Relaxed structures from a DFT study of Te on Si's site at the coherent twin boundary on (111) in Si (Fd-3m)

They can include metastable forms, forms that only their symmetry keeps from distorting, and reference structures, such as a clean host or a free molecule. Many lattices were held, and may come from another functional. Learned potentials proposed many of the starting structures, and made any amorphous part.

A periodic cell with the fault and a point defect at one site (287 Si and 1 Te atoms), relaxed in r2SCAN:
288
Lattice="11.54 -6.6626 0 0 13.3252 0 0 0 37.7229" pbc="T T T"
Si 5.766 -3.328 2.33
Si 9.619 -3.33 2.337
Si 0.003 0 2.345
Si 3.85 -0.001 2.337
Si 7.697 0 2.338
Si 1.926 3.332 2.337
Si 5.779 3.335 2.332
Si 9.619 3.331 2.338
Si 0.003 6.655 2.329
Si 3.85 6.663 2.338
Si 7.695 6.662 2.338
Si 1.927 9.993 2.338
Si 7.689 -4.438 3.107
Si 1.926 -1.111 3.124
Si 5.773 -1.11 3.12
Si 9.619 -1.111 3.12
Si 0.003 2.221 3.124
Si 3.855 2.224 3.109
Si 7.697 2.221 3.121
Si 1.926 5.551 3.12
Si 5.773 5.552 3.121
Si 9.619 5.552 3.126
Si 0.003 8.875 3.107
Si 3.849 8.883 3.12
Si 5.774 -1.111 5.475
Si 9.614 -1.111 5.475
Si 0 2.229 5.483
Si 3.864 2.229 5.462
Si 7.693 2.217 5.476
Si 9.61 5.546 5.484
Si 1.927 5.552 5.475
Si 5.768 5.551 5.476
Si 0 8.859 5.46
Si 3.847 8.878 5.475
Si 7.674 8.892 5.46
Si 1.933 12.207 5.483
Si 9.598 -5.542 6.217
Si 1.938 1.117 6.22
Si 0.002 11.081 6.216
Si 7.693 -2.22 6.26
Si 5.773 1.107 6.259
Si 9.613 1.107 6.261
Si 3.847 4.442 6.259
Si 7.684 4.435 6.263
Si 0 4.451 6.262
Si 1.926 7.769 6.26
Si 5.767 7.769 6.261
Si 3.856 11.097 6.262
Si 9.352 -5.398 8.538
Si 2.172 1.252 8.546
Si 0.003 10.795 8.537
Si 7.672 -2.204 8.611
Si 5.789 1.112 8.611
Si 9.609 1.085 8.614
Si 7.681 4.433 8.615
Si -0.001 4.454 8.614
Si 3.86 4.453 8.611
Si 1.929 7.742 8.611
Si 5.746 7.775 8.614
Si 3.859 11.094 8.614
Si 9.595 -3.268 9.422
Si 3.907 -0.023 9.423
Si 7.685 -0.002 9.409
Si 5.758 3.322 9.406
Si 9.569 3.283 9.422
Si 1.935 3.392 9.423
Si 7.63 6.642 9.422
Si 0 6.67 9.408
Si 3.842 6.653 9.409
Te 11.525 6.651 9.384
Si 1.969 9.94 9.422
Si 5.779 9.987 9.408
Si 9.603 -3.321 11.787
Si 3.86 -0.004 11.787
Si 7.687 -0.004 11.778
Si 1.928 3.342 11.788
Si 5.761 3.324 11.777
Si 9.606 3.314 11.787
Si -0.001 6.663 11.778
Si 3.842 6.656 11.778
Si 7.675 6.659 11.787
Si 1.927 9.973 11.787
Si 5.772 9.989 11.778
Si 11.537 6.658 12.031
Si 7.682 -2.218 12.575
Si 11.537 -2.219 12.565
Si 1.964 1.132 12.585
Si 5.775 1.11 12.574
Si 9.613 1.098 12.571
Si 3.851 4.443 12.574
Si 7.686 4.436 12.564
Si 11.538 4.388 12.585
Si 1.922 7.759 12.575
Si 5.759 7.773 12.571
Si 9.571 7.795 12.584
Si 3.848 11.098 12.565
Si 7.69 -2.22 14.927
Si 11.538 -2.22 14.92
Si 1.93 1.112 14.94
Si 5.772 1.109 14.927
Si 9.614 1.105 14.925
Si 3.848 4.442 14.927
Si 7.689 4.438 14.919
Si 1.924 7.768 14.927
Si 5.766 7.771 14.925
Si 9.61 7.775 14.939
Si 0 11.094 14.94
Si 3.848 11.1 14.92
Si 5.768 -1.112 15.708
Si 9.615 -1.113 15.707
Si 0 2.223 15.704
Si 3.856 2.225 15.716
Si 7.694 2.219 15.707
Si 1.923 5.549 15.708
Si 9.612 5.548 15.704
Si 5.77 5.551 15.707
Si 0 8.87 15.714
Si 3.845 8.881 15.708
Si 7.683 8.887 15.714
Si 1.926 12.211 15.705
Si 7.692 -4.442 18.067
Si 1.925 -1.112 18.061
Si 5.769 -1.111 18.062
Si 9.617 -1.111 18.062
Si 0.001 2.221 18.061
Si 3.849 2.221 18.068
Si 7.694 2.221 18.062
Si 1.923 5.551 18.062
Si 5.771 5.552 18.062
Si 9.616 5.551 18.06
Si 0 8.881 18.067
Si 3.847 8.883 18.062
Si 5.769 -3.331 18.849
Si 9.617 -3.332 18.846
Si 0 -0.001 18.843
Si 3.847 -0.001 18.847
Si 7.694 -0.001 18.845
Si 1.924 3.331 18.847
Si 5.772 3.332 18.849
Si 9.617 3.33 18.846
Si 0 6.66 18.848
Si 3.847 6.662 18.845
Si 7.694 6.662 18.847
Si 1.924 9.993 18.846
Si 5.771 -3.331 21.203
Si 9.619 -3.331 21.202
Si 0.001 0 21.199
Si 3.847 0 21.202
Si 7.695 0 21.2
Si 1.924 3.331 21.202
Si 5.772 3.332 21.203
Si 9.618 3.332 21.202
Si 0.001 6.662 21.203
Si 3.848 6.663 21.201
Si 7.695 6.663 21.202
Si 1.925 9.995 21.202
Si 9.618 -5.552 21.986
Si 3.848 -2.22 21.987
Si 7.695 -2.22 21.986
Si 1.924 1.111 21.986
Si 5.771 1.11 21.986
Si 9.618 1.111 21.986
Si 0.001 4.442 21.987
Si 3.848 4.442 21.986
Si 7.695 4.442 21.987
Si 1.925 7.773 21.986
Si 5.771 7.773 21.986
Si 0.001 11.105 21.986
Si 9.62 -5.551 24.341
Si 3.849 -2.22 24.342
Si 7.696 -2.22 24.341
Si 1.926 1.111 24.341
Si 5.772 1.111 24.341
Si 9.619 1.112 24.341
Si 0.003 4.443 24.342
Si 3.849 4.443 24.341
Si 7.696 4.443 24.342
Si 1.926 7.774 24.341
Si 5.773 7.774 24.341
Si 0.003 11.106 24.341
Si 7.696 -4.441 25.125
Si 1.926 -1.109 25.125
Si 5.773 -1.11 25.125
Si 9.619 -1.109 25.125
Si 0.002 2.222 25.125
Si 3.849 2.222 25.125
Si 7.696 2.222 25.125
Si 1.926 5.553 25.125
Si 5.772 5.553 25.125
Si 9.619 5.553 25.125
Si 0.002 8.885 25.125
Si 3.849 8.884 25.125
Si 7.697 -4.44 27.478
Si 1.927 -1.109 27.478
Si 5.773 -1.109 27.478
Si 9.62 -1.109 27.478
Si 0.003 2.222 27.478
Si 3.85 2.222 27.478
Si 7.697 2.222 27.478
Si 1.927 5.554 27.478
Si 5.773 5.554 27.478
Si 9.62 5.553 27.478
Si 0.003 8.885 27.478
Si 3.85 8.885 27.478
Si 5.773 -3.33 28.266
Si 9.62 -3.33 28.266
Si 0.003 0.001 28.266
Si 3.85 0.001 28.266
Si 7.697 0.001 28.266
Si 1.927 3.333 28.266
Si 5.773 3.333 28.266
Si 9.62 3.332 28.266
Si 0.003 6.664 28.266
Si 3.85 6.664 28.266
Si 7.697 6.664 28.266
Si 1.926 9.995 28.266
Si 5.774 -3.33 30.641
Si 9.62 -3.33 30.64
Si 0.003 0.001 30.639
Si 3.85 0.002 30.64
Si 7.697 0.001 30.639
Si 1.927 3.333 30.64
Si 5.773 3.333 30.64
Si 9.62 3.333 30.64
Si 0.003 6.664 30.64
Si 3.85 6.664 30.639
Si 7.697 6.664 30.64
Si 1.927 9.995 30.64
Si 7.697 -4.44 31.428
Si 1.927 -1.109 31.427
Si 5.774 -1.109 31.428
Si 9.62 -1.109 31.428
Si 0.004 2.222 31.427
Si 3.85 2.223 31.428
Si 7.697 2.222 31.427
Si 1.927 5.554 31.427
Si 5.774 5.554 31.428
Si 9.621 5.554 31.427
Si 0.004 8.885 31.428
Si 3.85 8.885 31.428
Si 7.697 -4.441 33.782
Si 1.926 -1.109 33.78
Si 5.774 -1.109 33.781
Si 9.62 -1.109 33.781
Si 0.004 2.221 33.78
Si 3.85 2.222 33.782
Si 7.697 2.222 33.781
Si 1.927 5.554 33.78
Si 5.773 5.553 33.781
Si 9.621 5.554 33.78
Si 0.004 8.885 33.782
Si 3.851 8.885 33.781
Si 9.621 -5.551 34.566
Si 3.85 -2.219 34.562
Si 7.698 -2.219 34.565
Si 1.927 1.111 34.566
Si 5.774 1.111 34.565
Si 9.62 1.112 34.565
Si 0.004 4.442 34.562
Si 3.85 4.443 34.565
Si 7.698 4.443 34.562
Si 1.927 7.775 34.565
Si 5.774 7.774 34.565
Si 0.004 11.106 34.566
Si 9.621 -5.552 36.922
Si 3.848 -2.219 36.916
Si 7.697 -2.22 36.921
Si 1.926 1.111 36.921
Si 5.773 1.111 36.921
Si 9.62 1.112 36.921
Si 0.003 4.44 36.916
Si 3.85 4.442 36.921
Si 7.698 4.443 36.917
Si 1.927 7.774 36.921
Si 5.774 7.773 36.921
Si 0.004 11.106 36.922
Si 5.77 -3.329 37.7
Si 9.621 -3.331 37.705
Si 0.004 0.001 37.709
Si 3.849 0 37.705
Si 7.697 0.001 37.705
Si 1.926 3.331 37.705
Si 5.776 3.333 37.701
Si 9.62 3.333 37.705
Si 0.003 6.66 37.7
Si 3.85 6.663 37.705
Si 7.698 6.662 37.705
Si 1.927 9.996 37.705

A periodic cell with the fault and a point defect at one site (287 Si and 1 Te atoms), relaxed in r2SCAN:
288
Lattice="11.54 -6.6626 0 0 13.3252 0 0 0 37.7229" pbc="T T T"
Si 5.768 -3.33 2.336
Si 9.604 -3.323 2.324
Si 3.849 -0.001 2.338
Si 7.692 0.002 2.337
Si 11.538 0.001 2.336
Si 1.922 3.337 2.338
Si 5.78 3.339 2.323
Si 9.615 3.332 2.337
Si 3.846 6.664 2.337
Si 7.692 6.664 2.337
Si 11.536 6.662 2.339
Si 1.923 9.981 2.324
Si 7.69 -4.44 3.119
Si 11.529 -4.435 3.101
Si 5.772 -1.111 3.123
Si 9.614 -1.107 3.119
Si 3.855 2.228 3.1
Si 7.694 2.222 3.12
Si 11.538 2.22 3.119
Si 1.922 5.557 3.122
Si 5.77 5.555 3.119
Si 9.612 5.552 3.122
Si 3.847 8.883 3.119
Si 1.923 12.204 3.101
Si 11.497 -4.417 5.452
Si 5.775 -1.114 5.478
Si 9.61 -1.105 5.474
Si 3.886 2.245 5.451
Si 7.696 2.223 5.475
Si 11.536 2.216 5.474
Si 9.607 5.549 5.477
Si 1.921 5.561 5.477
Si 5.772 5.557 5.474
Si 3.846 8.877 5.474
Si 7.686 8.886 5.474
Si 1.922 12.168 5.452
Si 1.921 1.111 5.991
Si 7.697 -2.223 6.268
Si 11.535 -2.207 6.259
Si 5.779 1.106 6.259
Si 9.613 1.111 6.264
Si 7.685 4.439 6.268
Si 11.528 4.434 6.258
Si 3.846 4.455 6.259
Si 1.921 7.78 6.268
Si 5.768 7.772 6.264
Si 9.602 7.769 6.258
Si 3.854 11.096 6.259
Si 7.682 -2.218 8.622
Si 11.489 -2.175 8.61
Te 1.925 1.113 8.637
Si 5.824 1.126 8.61
Si 9.615 1.113 8.618
Si 7.695 4.445 8.624
Si 11.522 4.383 8.608
Si 3.885 4.483 8.609
Si 1.919 7.765 8.622
Si 5.769 7.772 8.618
Si 9.555 7.789 8.608
Si 3.859 11.039 8.61
Si 9.602 -3.328 9.419
Si 7.71 -0.004 9.413
Si 11.529 0.024 9.417
Si 5.772 3.334 9.42
Si 9.599 3.317 9.416
Si 3.849 6.681 9.414
Si 7.67 6.658 9.416
Si 1.917 9.982 9.419
Si 5.784 9.975 9.416
Si 4.115 -0.164 9.508
Si 1.914 3.644 9.506
Si 11.277 6.513 9.503
Si 9.609 -3.331 11.791
Si 3.875 -0.02 11.827
Si 7.691 0 11.784
Si 11.534 0.003 11.785
Si 5.768 3.332 11.791
Si 9.613 3.329 11.785
Si 1.919 3.368 11.827
Si 11.506 6.645 11.827
Si 3.844 6.663 11.784
Si 7.687 6.664 11.785
Si 1.918 9.99 11.791
Si 5.768 9.991 11.785
Si 1.921 1.111 12.541
Si 7.685 -2.219 12.572
Si 11.521 -2.209 12.586
Si 5.783 1.116 12.588
Si 9.613 1.111 12.574
Si 7.694 4.444 12.571
Si 11.534 4.424 12.588
Si 3.857 4.452 12.588
Si 1.919 7.767 12.572
Si 5.766 7.773 12.574
Si 9.596 7.779 12.588
Si 3.846 11.085 12.587
Si 9.61 -5.548 14.938
Si 7.692 -2.22 14.927
Si 11.532 -2.217 14.937
Si 1.922 1.111 14.914
Si 5.774 1.115 14.938
Si 9.615 1.111 14.928
Si 3.851 4.446 14.938
Si 7.692 4.442 14.927
Si 11.539 4.436 14.938
Si 1.922 7.774 14.927
Si 5.768 7.773 14.928
Si 3.844 11.098 14.937
Si 7.687 -4.439 15.717
Si 1.922 -1.108 15.707
Si 5.769 -1.11 15.712
Si 9.611 -1.106 15.717
Si 0.001 2.221 15.707
Si 3.844 2.221 15.708
Si 7.697 2.224 15.717
Si 11.538 2.216 15.716
Si 1.922 5.553 15.712
Si 5.773 5.556 15.717
Si 9.614 5.552 15.712
Si 3.846 8.878 15.717
Si 7.691 -4.44 18.07
Si 1.923 -1.108 18.063
Si 5.769 -1.11 18.067
Si 9.614 -1.109 18.07
Si 0.001 2.221 18.063
Si 3.844 2.221 18.063
Si 7.694 2.223 18.07
Si 1.923 5.554 18.066
Si 5.771 5.554 18.07
Si 9.616 5.553 18.067
Si -0.001 8.882 18.07
Si 3.846 8.883 18.07
Si 9.617 -3.331 18.85
Si -0.001 0.001 18.849
Si 3.846 0.001 18.849
Si 1.923 3.332 18.849
Si 5.769 3.332 18.85
Si 1.923 9.996 18.849
Si 5.768 -3.33 18.853
Si 7.692 0.001 18.852
Si 9.617 3.333 18.853
Si -0.001 6.662 18.853
Si 3.846 6.663 18.852
Si 7.694 6.664 18.853
Si 5.769 -3.33 21.207
Si 9.617 -3.331 21.205
Si 0 0.001 21.204
Si 3.846 0.001 21.204
Si 7.692 0.001 21.207
Si 1.923 3.332 21.204
Si 5.769 3.332 21.205
Si 9.617 3.333 21.207
Si 0 6.663 21.207
Si 3.846 6.663 21.206
Si 7.694 6.664 21.207
Si 1.923 9.996 21.204
Si 9.617 -5.551 21.99
Si 3.846 -2.219 21.99
Si 7.693 -2.22 21.989
Si 1.923 1.111 21.989
Si 5.769 1.111 21.99
Si 9.616 1.112 21.99
Si 0 4.442 21.99
Si 3.846 4.442 21.99
Si 7.693 4.442 21.989
Si 1.923 7.775 21.989
Si 5.77 7.774 21.99
Si 0 11.106 21.99
Si 9.617 -5.551 24.345
Si 3.846 -2.22 24.344
Si 7.693 -2.22 24.344
Si 1.923 1.111 24.344
Si 5.769 1.112 24.344
Si 9.616 1.112 24.344
Si 0 4.442 24.344
Si 3.846 4.442 24.344
Si 7.693 4.443 24.344
Si 1.923 7.774 24.344
Si 5.77 7.774 24.344
Si 0 11.106 24.344
Si 7.693 -4.441 25.128
Si 1.923 -1.109 25.128
Si 5.77 -1.109 25.128
Si 9.616 -1.109 25.128
Si 0 2.222 25.128
Si 3.846 2.222 25.128
Si 7.693 2.222 25.127
Si 1.923 5.553 25.127
Si 5.769 5.553 25.127
Si 9.616 5.553 25.128
Si 0 8.885 25.128
Si 3.846 8.885 25.127
Si 7.693 -4.44 27.48
Si 1.923 -1.109 27.48
Si 5.769 -1.109 27.48
Si 9.616 -1.109 27.48
Si 0 2.222 27.48
Si 3.846 2.222 27.48
Si 7.693 2.222 27.48
Si 1.923 5.553 27.48
Si 5.769 5.553 27.48
Si 9.616 5.553 27.48
Si 0 8.885 27.48
Si 3.846 8.885 27.48
Si 5.769 -3.33 28.267
Si 9.616 -3.33 28.268
Si 0 0.001 28.268
Si 3.846 0.001 28.267
Si 7.693 0.001 28.267
Si 1.923 3.332 28.267
Si 5.769 3.332 28.268
Si 9.616 3.332 28.267
Si -0.001 6.664 28.267
Si 3.846 6.664 28.267
Si 7.693 6.664 28.267
Si 1.923 9.995 28.268
Si 5.769 -3.33 30.641
Si 9.616 -3.33 30.642
Si 0 0.001 30.641
Si 3.845 0.001 30.641
Si 7.693 0.001 30.64
Si 1.922 3.332 30.641
Si 5.769 3.332 30.642
Si 9.616 3.332 30.641
Si -0.001 6.664 30.641
Si 3.846 6.664 30.64
Si 7.692 6.664 30.641
Si 1.923 9.995 30.642
Si 7.693 -4.441 31.428
Si 1.923 -1.109 31.429
Si 5.769 -1.109 31.426
Si 9.616 -1.109 31.428
Si 0 2.222 31.429
Si 3.846 2.222 31.429
Si 7.693 2.222 31.428
Si 1.923 5.553 31.427
Si 5.769 5.554 31.428
Si 9.617 5.554 31.427
Si -0.001 8.885 31.428
Si 3.846 8.885 31.428
Si 7.692 -4.44 33.781
Si 1.922 -1.108 33.782
Si 5.768 -1.108 33.778
Si 9.616 -1.109 33.781
Si -0.001 2.222 33.782
Si 3.845 2.222 33.782
Si 7.693 2.222 33.781
Si 1.922 5.553 33.778
Si 5.769 5.554 33.781
Si 9.617 5.554 33.779
Si -0.001 8.885 33.781
Si 3.846 8.885 33.781
Si 9.616 -5.551 34.564
Si 3.846 -2.219 34.564
Si 7.691 -2.218 34.561
Si 1.922 1.112 34.567
Si 5.769 1.112 34.564
Si 9.616 1.112 34.565
Si 0 4.444 34.564
Si 3.846 4.444 34.564
Si 7.694 4.444 34.562
Si 1.923 7.773 34.561
Si 5.769 7.775 34.565
Si -0.001 11.106 34.564
Si 9.615 -5.551 36.919
Si 3.846 -2.22 36.919
Si 7.689 -2.218 36.915
Si 11.539 -2.219 36.919
Si 1.922 1.112 36.923
Si 5.769 1.112 36.918
Si 9.615 1.112 36.92
Si 3.846 4.444 36.919
Si 7.696 4.445 36.915
Si 11.539 4.442 36.919
Si 1.922 7.771 36.915
Si 5.769 7.775 36.92
Si 11.538 -6.662 37.705
Si 5.769 -3.329 37.704
Si 9.612 -3.327 37.695
Si 3.847 0.001 37.705
Si 7.692 0.002 37.704
Si 1.922 3.334 37.704
Si 5.773 3.335 37.695
Si 9.616 3.333 37.704
Si -0.001 6.664 37.704
Si 3.846 6.664 37.704
Si 7.693 6.664 37.704
Si 1.922 9.99 37.696

A periodic cell with the fault and a point defect at one site (287 Si and 1 Te atoms), relaxed in r2SCAN:
288
Lattice="11.54 -6.6626 0 0 13.3252 0 0 0 37.7229" pbc="T T T"
Si 9.602 -3.321 2.319
Si 3.857 -0.004 2.335
Si 7.7 0.001 2.334
Si 1.927 3.34 2.335
Si 5.792 3.342 2.318
Si 9.619 3.329 2.335
Si 0 6.666 2.334
Si 3.852 6.665 2.334
Si 7.693 6.663 2.335
Si 11.536 6.658 2.337
Si 1.927 9.974 2.319
Si 5.774 9.99 2.334
Si 7.695 -4.444 3.122
Si 11.528 -4.432 3.07
Si 5.78 -1.115 3.12
Si 9.62 -1.109 3.119
Si 3.865 2.23 3.07
Si 7.697 2.219 3.119
Si 9.612 5.548 3.121
Si 1.926 5.561 3.12
Si 5.771 5.554 3.12
Si 0.001 8.884 3.122
Si 3.851 8.883 3.119
Si 1.927 12.197 3.072
Si 11.275 -4.285 5.385
Si 4.106 2.369 5.387
Si 1.928 11.906 5.386
Si 5.783 -1.118 5.475
Si 9.599 -1.095 5.472
Si 7.713 2.225 5.472
Si 11.537 2.201 5.476
Si 9.608 5.545 5.475
Si 1.924 5.564 5.475
Si 5.785 5.564 5.473
Si 3.852 8.858 5.472
Si 7.675 8.888 5.476
Te 1.92 1.108 6.238
Si 7.701 -2.226 6.264
Si 11.525 -2.158 6.279
Si 5.829 1.089 6.278
Si 9.615 1.11 6.265
Si 7.687 4.436 6.263
Si 11.495 4.4 6.279
Si 3.858 4.501 6.278
Si 1.925 7.779 6.265
Si 5.769 7.768 6.265
Si 9.559 7.753 6.279
Si 3.895 11.058 6.278
Si 7.685 -2.222 8.617
Si 11.524 -2.216 8.627
Si 5.779 1.113 8.626
Si 9.613 1.108 8.617
Si 3.855 4.444 8.627
Si 7.694 4.44 8.617
Si 11.536 4.423 8.628
Si 1.92 7.763 8.618
Si 5.767 7.768 8.617
Si 9.601 7.776 8.628
Si 3.845 11.085 8.627
Si 1.919 1.104 8.867
Si 9.605 -3.332 9.412
Si 3.883 -0.029 9.427
Si 7.696 -0.005 9.41
Si 11.533 0.004 9.411
Si 5.773 3.331 9.412
Si 9.608 3.322 9.411
Si 1.918 3.373 9.427
Si 11.494 6.634 9.43
Si 3.845 6.663 9.41
Si 7.682 6.657 9.411
Si 1.919 9.981 9.412
Si 5.772 9.983 9.412
Si 9.613 -3.336 11.785
Si 3.852 -0.01 11.8
Si 7.691 -0.006 11.783
Si 11.536 -0.001 11.784
Si 1.919 3.337 11.8
Si 5.766 3.326 11.785
Si 9.61 3.325 11.783
Si 3.843 6.661 11.783
Si 7.686 6.657 11.783
Si 11.525 6.652 11.802
Si 1.92 9.989 11.785
Si 5.769 9.988 11.784
Si 7.69 -2.225 12.573
Si 11.531 -2.219 12.576
Si 1.919 1.106 12.563
Si 5.774 1.107 12.576
Si 9.612 1.106 12.571
Si 3.848 4.443 12.576
Si 7.689 4.437 12.571
Si 11.534 4.429 12.577
Si 1.92 7.769 12.572
Si 5.766 7.769 12.57
Si 9.605 7.771 12.576
Si 3.846 11.093 12.576
Si 7.692 -2.224 14.926
Si 11.537 -2.222 14.928
Si 1.922 1.108 14.922
Si 5.771 1.108 14.928
Si 9.615 1.108 14.925
Si 3.846 4.44 14.928
Si 7.692 4.439 14.925
Si 11.539 4.437 14.929
Si 1.922 7.77 14.926
Si 5.768 7.77 14.924
Si 9.613 7.771 14.929
Si 3.846 11.099 14.928
Si 11.539 -4.444 15.708
Si 5.769 -1.114 15.71
Si 9.614 -1.112 15.711
Si 3.846 2.218 15.708
Si 7.693 2.219 15.71
Si 11.539 2.216 15.711
Si 1.922 5.55 15.709
Si 5.77 5.55 15.71
Si 9.615 5.549 15.709
Si 3.845 8.879 15.711
Si 7.69 8.881 15.711
Si 1.923 12.212 15.708
Si 1.924 -1.112 18.063
Si 5.771 -1.112 18.065
Si 9.617 -1.112 18.065
Si 0.001 2.219 18.063
Si 3.847 2.219 18.063
Si 7.694 2.219 18.065
Si 1.924 5.55 18.064
Si 5.771 5.55 18.065
Si 9.617 5.55 18.064
Si 0 8.881 18.065
Si 3.847 8.881 18.065
Si 7.693 8.882 18.065
Si 9.617 -3.333 18.848
Si 0.001 -0.002 18.848
Si 3.847 -0.002 18.848
Si 7.694 -0.002 18.849
Si 1.924 3.329 18.848
Si 5.77 3.329 18.848
Si 9.618 3.33 18.849
Si 0.001 6.66 18.849
Si 3.847 6.66 18.849
Si 7.694 6.661 18.849
Si 1.924 9.992 18.848
Si 5.77 9.992 18.849
Si 5.771 -3.332 21.204
Si 9.618 -3.333 21.203
Si 0.002 -0.001 21.203
Si 3.848 -0.001 21.203
Si 7.695 -0.001 21.203
Si 1.925 3.33 21.203
Si 5.772 3.33 21.203
Si 9.618 3.33 21.203
Si 0.002 6.661 21.204
Si 3.848 6.661 21.203
Si 7.695 6.662 21.203
Si 1.925 9.993 21.203
Si 9.618 -5.553 21.987
Si 3.848 -2.222 21.987
Si 7.695 -2.222 21.987
Si 1.925 1.109 21.987
Si 5.771 1.109 21.987
Si 9.618 1.109 21.988
Si 0.002 4.44 21.987
Si 3.848 4.44 21.987
Si 7.695 4.441 21.987
Si 1.925 7.772 21.987
Si 5.772 7.772 21.988
Si 0.002 11.103 21.987
Si 9.619 -5.552 24.342
Si 3.849 -2.221 24.342
Si 7.696 -2.221 24.342
Si 1.926 1.11 24.342
Si 5.772 1.11 24.342
Si 9.619 1.11 24.342
Si 0.002 4.441 24.342
Si 3.849 4.442 24.342
Si 7.696 4.441 24.342
Si 1.926 7.773 24.342
Si 5.772 7.773 24.342
Si 0.002 11.104 24.342
Si 7.696 -4.442 25.126
Si 1.926 -1.111 25.126
Si 5.772 -1.111 25.125
Si 9.619 -1.111 25.126
Si 0.002 2.221 25.126
Si 3.849 2.221 25.125
Si 7.696 2.221 25.126
Si 1.926 5.552 25.126
Si 5.772 5.552 25.126
Si 9.619 5.552 25.125
Si 0.002 8.883 25.126
Si 3.849 8.883 25.126
Si 7.697 -4.441 27.478
Si 1.926 -1.11 27.478
Si 5.773 -1.11 27.478
Si 9.62 -1.11 27.478
Si 0.003 2.221 27.478
Si 3.85 2.222 27.478
Si 7.696 2.222 27.478
Si 1.926 5.553 27.478
Si 5.773 5.553 27.478
Si 9.62 5.553 27.478
Si 0.003 8.884 27.478
Si 3.85 8.884 27.478
Si 5.773 -3.331 28.266
Si 9.62 -3.331 28.266
Si 0.003 0.001 28.265
Si 3.849 0.001 28.265
Si 7.696 0.001 28.265
Si 1.927 3.331 28.265
Si 5.773 3.332 28.266
Si 9.62 3.332 28.265
Si 0.003 6.663 28.266
Si 3.85 6.663 28.265
Si 7.696 6.663 28.265
Si 1.926 9.994 28.266
Si 5.774 -3.33 30.639
Si 9.621 -3.33 30.64
Si 0.005 0.002 30.639
Si 3.85 0.001 30.638
Si 7.697 0.001 30.639
Si 1.927 3.332 30.638
Si 5.774 3.332 30.64
Si 9.621 3.333 30.639
Si 0.004 6.664 30.639
Si 3.851 6.664 30.639
Si 7.697 6.664 30.639
Si 1.927 9.995 30.64
Si 7.697 -4.441 31.427
Si 1.928 -1.109 31.427
Si 5.773 -1.109 31.423
Si 9.621 -1.109 31.427
Si 0.004 2.222 31.427
Si 3.85 2.222 31.427
Si 7.698 2.222 31.426
Si 1.928 5.553 31.423
Si 5.774 5.554 31.426
Si 9.622 5.554 31.424
Si 0.004 8.885 31.427
Si 3.851 8.885 31.427
Si 7.698 -4.441 33.78
Si 1.928 -1.108 33.78
Si 5.773 -1.108 33.775
Si 9.621 -1.109 33.78
Si 0.005 2.222 33.78
Si 3.851 2.222 33.78
Si 7.698 2.222 33.779
Si 1.928 5.551 33.775
Si 5.775 5.553 33.779
Si 9.623 5.555 33.776
Si 0.005 8.885 33.78
Si 3.851 8.885 33.78
Si 9.622 -5.551 34.563
Si 3.852 -2.219 34.562
Si 7.695 -2.218 34.558
Si 1.928 1.112 34.565
Si 5.775 1.112 34.562
Si 9.622 1.112 34.563
Si 0.005 4.443 34.562
Si 3.851 4.443 34.561
Si 7.701 4.445 34.558
Si 1.928 7.771 34.558
Si 5.775 7.774 34.563
Si 0.005 11.106 34.562
Si 9.62 -5.551 36.917
Si 3.852 -2.221 36.917
Si 7.691 -2.216 36.91
Si 1.928 1.112 36.923
Si 5.776 1.112 36.916
Si 9.622 1.112 36.919
Si 0.004 4.444 36.917
Si 3.852 4.444 36.916
Si 7.705 4.447 36.91
Si 1.928 7.766 36.91
Si 5.775 7.774 36.919
Si 0.004 11.104 36.917
Si 5.774 -3.33 37.702
Si 9.614 -3.325 37.687
Si 0.004 0.001 37.703
Si 3.853 0.001 37.701
Si 7.698 0.001 37.701
Si 1.929 3.334 37.701
Si 5.782 3.337 37.687
Si 9.622 3.333 37.702
Si 0.004 6.663 37.702
Si 3.852 6.664 37.701
Si 7.699 6.664 37.702
Si 1.928 9.986 37.687
